Relaxed surfaces of InSbTe (Pnma)

Miller indices refer to the conventional cell with roughly a = 8.1 Å, b = 4.3 Å, c = 11.7 Å. A slab's termination, or an adsorbate's site, needn't be the most stable one. Unless it was free, the lattice is the bulk crystal's, which may come from another functional.

A (001) slab (4 In, 4 Sb and 4 Te atoms), relaxed in r2SCAN+rVV10:
12
Lattice="4.292 0 0 0 7.9174 0 0 0 24.0558" pbc="T T F"
Te 3.219 3.61 7.207
Sb 1.073 0.078 8.044
In 1.073 5.202 8.156
In 3.219 2.715 9.985
Sb 3.219 7.832 9.998
Te 1.073 4.316 10.95
Te 1.073 0.357 13.105
Sb 3.219 3.873 14.058
In 3.219 6.674 14.071
In 1.073 1.243 15.9
Sb 1.073 4.037 16.012
Te 3.219 7.569 16.849
